Relaxed surfaces of InSc3Pd4 (Im-3m)

Miller indices refer to the conventional cell with roughly a = 6.6 Å. A slab's termination, or an adsorbate's site, needn't be the most stable one. Unless it was free, the lattice is the bulk crystal's, which may come from another functional.

A (110) slab (3 In, 12 Pd and 9 Sc atoms), relaxed in r2SCAN with the first 8 atoms held:
24
Lattice="5.6858 0 0 -1.8953 5.3606 0 0 0 26.5061" pbc="T T F"
Pd 0.948 1.34 12.092
Sc 3.791 1.34 12.092
Sc 0 4.02 12.092
Pd 2.843 4.02 12.092
In 0 0 14.414
Pd 2.843 0 14.414
Pd -0.948 2.68 14.414
Sc 1.895 2.68 14.414
Sc 3.723 1.388 7.428
Sc 0.067 3.973 7.428
Pd 0.886 1.253 7.648
Pd 2.904 4.107 7.648
Pd 2.843 0 9.733
Pd -0.948 2.68 9.733
Sc 0 0 9.788
In 1.895 2.68 9.82
Sc 3.772 1.353 16.735
Sc 0.018 4.007 16.735
Pd 0.897 1.269 16.75
Pd 2.894 4.092 16.75
Pd 2.843 0 18.842
Pd -0.948 2.68 18.842
In 1.895 2.68 19.047
Sc 0 0 19.107

A (211) slab (4 In, 16 Pd and 12 Sc atoms), relaxed in r2SCAN:
32
Lattice="5.6858 0 0 0 9.2849 0 0 0 25.6213" pbc="T T F"
Sc 0.088 2.198 7.605
Pd 2.942 2.358 7.862
Sc 4.021 4.719 8.75
In 3.82 9.238 8.837
Pd 1.138 4.391 8.891
Pd 0.978 0.132 9.063
Sc 1.854 6.931 9.924
Pd 4.873 2.404 10.185
Pd 4.726 7.02 10.184
Sc 2.013 2.326 10.279
Pd 3.012 4.707 11.366
Sc 5.664 0.018 11.53
In 0.126 4.665 11.469
Pd 2.816 9.224 11.553
Pd 1.018 6.977 12.644
Sc 3.787 6.968 12.755
Sc 3.794 2.326 12.867
Pd 0.878 2.335 12.977
Pd 4.765 4.581 14.068
Sc 1.917 4.661 14.092
In 1.769 0.023 14.153
Pd 4.569 0.065 14.256
Sc 5.568 6.969 15.342
Pd 2.856 2.378 15.438
Pd 2.708 7.046 15.436
Sc 0.041 2.289 15.697
Pd 0.917 4.774 16.559
Pd 0.758 9.033 16.73
In 3.761 4.596 16.785
Sc 3.56 0.076 16.872
Pd 4.64 7 17.759
Sc 1.807 6.84 18.016

A (321) slab (6 In, 24 Pd and 18 Sc atoms), relaxed in r2SCAN with the first 16 atoms held:
48
Lattice="5.6858 0 0 -1.8953 14.1829 0 0 0 24.5507" pbc="T T F"
Sc 1.895 5.572 10.959
Pd 4.738 5.572 10.959
Pd 0.948 12.663 10.959
Sc 3.791 12.663 10.959
In 0 3.039 11.837
Pd 2.843 3.039 11.837
Pd -0.948 10.131 11.837
Sc 1.895 10.131 11.837
Pd 0.948 0.507 12.714
Sc 3.791 0.507 12.714
Sc 0 7.598 12.714
Pd 2.843 7.598 12.714
Pd 0.948 5.065 13.591
Sc 3.791 5.065 13.591
In 0 12.157 13.591
Pd 2.843 12.157 13.591
Sc -0.079 1.471 7.549
Sc 2.188 8.621 7.567
Pd -0.633 8.411 7.706
Pd 2.729 1.394 7.761
Sc 0.156 5.976 8.249
In 1.886 13.102 8.319
Pd -0.979 13.255 8.536
Pd 2.919 6.211 8.554
Sc 3.63 3.605 9.046
Sc -0.063 10.633 9.051
Pd 0.8 3.471 9.193
Pd 2.766 10.65 9.297
Sc 1.906 1.024 10.133
Pd 4.778 1.054 10.108
Pd 1.019 8.136 10.096
In 3.866 8.145 10.199
Sc 1.928 2.525 14.438
Pd 4.836 2.557 14.407
Sc 3.705 9.603 14.41
Pd 0.84 9.607 14.49
Pd 2.978 0.008 15.219
Pd 4.714 7.064 15.303
In 1.899 7.016 15.435
Sc -1.776 14.129 15.477
Pd 2.883 4.482 16.001
Pd -1.066 11.423 16.046
Sc 1.746 11.696 16.242
Sc -0.01 4.546 16.263
Pd 1.039 2.135 16.827
Pd 2.773 9.25 16.786
In 3.85 2 16.989
Sc -0.083 8.995 16.986

A (111) slab (6 In, 24 Pd and 18 Sc atoms), relaxed in r2SCAN with the first 20 atoms held:
48
Lattice="9.2849 0 0 4.6424 8.0409 0 0 0 26.2716" pbc="T T F"
Pd 2.321 1.34 11.241
Pd 6.964 1.34 11.241
Pd 4.642 5.361 11.241
Pd 9.285 5.361 11.241
In 4.642 2.68 12.188
Sc 9.285 2.68 12.188
Sc 6.964 6.701 12.188
Sc 11.606 6.701 12.188
Pd 0 0 13.136
Pd 4.642 0 13.136
Pd 2.321 4.02 13.136
Pd 6.964 4.02 13.136
Sc 2.321 1.34 14.083
Sc 6.964 1.34 14.083
Sc 4.642 5.361 14.083
In 9.285 5.361 14.083
Pd 4.642 2.68 15.031
Pd 9.285 2.68 15.031
Pd 6.964 6.701 15.031
Pd 11.606 6.701 15.031
Pd 13.912 8.032 7.731
Pd 6.978 4.029 7.879
Sc 2.245 1.296 8.429
Sc 7.02 1.348 8.381
Sc 4.678 5.405 8.381
In 9.31 5.375 8.455
Pd 4.624 2.67 9.341
Pd 9.335 2.658 9.412
Pd 11.612 6.704 9.447
Pd 6.969 6.755 9.412
Sc 4.645 0.011 10.232
Sc 2.332 4.018 10.232
Sc 6.945 4.01 10.347
In 13.919 8.036 10.402
Sc 11.582 4.04 15.925
Sc 9.289 8.01 15.925
Sc 6.984 4.032 16.044
In 13.921 8.038 16.003
Pd 6.977 1.385 16.839
Pd 4.688 5.349 16.839
Pd 2.313 1.335 16.887
Pd 9.254 5.343 17.059
Sc 9.317 2.644 17.823
Sc 6.948 6.747 17.823
In 4.684 2.704 17.863
Sc 11.618 6.707 17.874
Pd 4.649 0 18.395
Pd 2.324 4.027 18.395
